Relaxed structures: PtCuTe4

In PtCuTe4, a fraction x of the Pt atoms was replaced by Rh. Every composition used one cell of 12 atoms with 2 of these sites, and the atoms and the lattice relaxed.

PtCuTe4 (P2/m), relaxed in vdW-DF2 (VASP):
{"group": "P2/m", "cell": {"a": 5.601, "b": 4.139, "c": 7.622, "beta": 91.6}, "sites": [["Cu", "1a", 0, 0, 0], ["Pt", "1f", 0, 0.5, 0.5], ["Te", "2m", 0.2876, 0, 0.3712], ["Te", "2n", 0.2257, 0.5, 0.8372]]}

PtCuTe4 (P2/m), relaxed in r2SCAN+D3(BJ)-ATM (our DFT code):
{"group": "P2/m", "cell": {"a": 5.226, "b": 3.993, "c": 7.01, "beta": 90.56}, "sites": [["Cu", "1a", 0, 0, 0], ["Pt", "1f", 0, 0.5, 0.5], ["Te", "2m", 0.2819, 0, 0.3499], ["Te", "2n", 0.2473, 0.5, 0.8368]]}

PtCuTe4 (P2/m), relaxed in WC (SIESTA):
{"group": "P2/m", "cell": {"a": 5.199, "b": 4.002, "c": 6.943, "beta": 90.1}, "sites": [["Cu", "1a", 0, 0, 0], ["Pt", "1f", 0, 0.5, 0.5], ["Te", "2m", 0.2782, 0, 0.6638], ["Te", "2n", 0.2582, 0.5, 0.1657]]}

RhPtCu2Te8 (C2/m), relaxed in PBEsol (our DFT code):
{"group": "C2/m", "cell": {"a": 10.317, "b": 7.95, "c": 8.611, "beta": 126.24}, "sites": [["Cu", "4e", 0.25, 0.25, 0], ["Pt", "2d", 0, 0.5, 0.5], ["Rh", "2c", 0, 0, 0.5], ["Te", "4i", 0.047, 0.5, 0.8397], ["Te", "4i", 0.0477, 0, 0.8355], ["Te", "8j", 0.2131, 0.2449, 0.6452]]}

RhPtCu2Te8 (C2/m), relaxed in vdW-DF2 (VASP):
{"group": "C2/m", "cell": {"a": 11.256, "b": 8.243, "c": 9.356, "beta": 125.3}, "sites": [["Cu", "4e", 0.25, 0.25, 0], ["Pt", "2d", 0, 0.5, 0.5], ["Rh", "2c", 0, 0, 0.5], ["Te", "4i", 0.0592, 0.5, 0.8372], ["Te", "4i", 0.0612, 0, 0.8339], ["Te", "8j", 0.2048, 0.2449, 0.6222]]}

RhPtCu2Te8 (C2/m), relaxed in r2SCAN+D3(BJ)-ATM (our DFT code):
{"group": "C2/m", "cell": {"a": 10.568, "b": 7.938, "c": 8.73, "beta": 125.75}, "sites": [["Cu", "4e", 0.25, 0.25, 0], ["Pt", "2d", 0, 0.5, 0.5], ["Rh", "2c", 0, 0, 0.5], ["Te", "4i", 0.0533, 0.5, 0.8408], ["Te", "4i", 0.055, 0, 0.8378], ["Te", "8j", 0.209, 0.2451, 0.6344]]}

RhPtCu2Te8 (C2/m), relaxed in HSE06 (our DFT code):
{"group": "C2/m", "cell": {"a": 10.53, "b": 7.95, "c": 8.881, "beta": 125.12}, "sites": [["Cu", "4e", 0.25, 0.25, 0], ["Pt", "2d", 0, 0.5, 0.5], ["Rh", "2c", 0, 0, 0.5], ["Te", "4i", 0.0558, 0.5, 0.8349], ["Te", "4i", 0.0584, 0, 0.8323], ["Te", "8j", 0.2064, 0.2449, 0.6251]]}

RhPtCu2Te8 (C2/m), relaxed in WC (SIESTA):
{"group": "C2/m", "cell": {"a": 10.483, "b": 7.942, "c": 8.625, "beta": 126.16}, "sites": [["Cu", "4e", 0.25, 0.25, 0], ["Pt", "2d", 0, 0.5, 0.5], ["Rh", "2c", 0, 0, 0.5], ["Te", "4i", 0.0451, 0, 0.8362], ["Te", "4i", 0.0457, 0.5, 0.8409], ["Te", "8j", 0.2133, 0.2447, 0.6483]]}

RhCuTe4 (P2/m), relaxed in PBEsol (our DFT code):
{"group": "P2/m", "cell": {"a": 5.184, "b": 3.957, "c": 6.937, "beta": 90.22}, "sites": [["Cu", "1a", 0, 0, 0], ["Rh", "1f", 0, 0.5, 0.5], ["Te", "2m", 0.2817, 0, 0.3619], ["Te", "2n", 0.2341, 0.5, 0.836]]}

RhCuTe4 (P2/m), relaxed in WC (SIESTA):
{"group": "P2/m", "cell": {"a": 5.261, "b": 3.947, "c": 6.953, "beta": 91.37}, "sites": [["Cu", "1a", 0, 0, 0], ["Rh", "1f", 0, 0.5, 0.5], ["Te", "2m", 0.2776, 0, 0.3584], ["Te", "2n", 0.2423, 0.5, 0.8379]]}
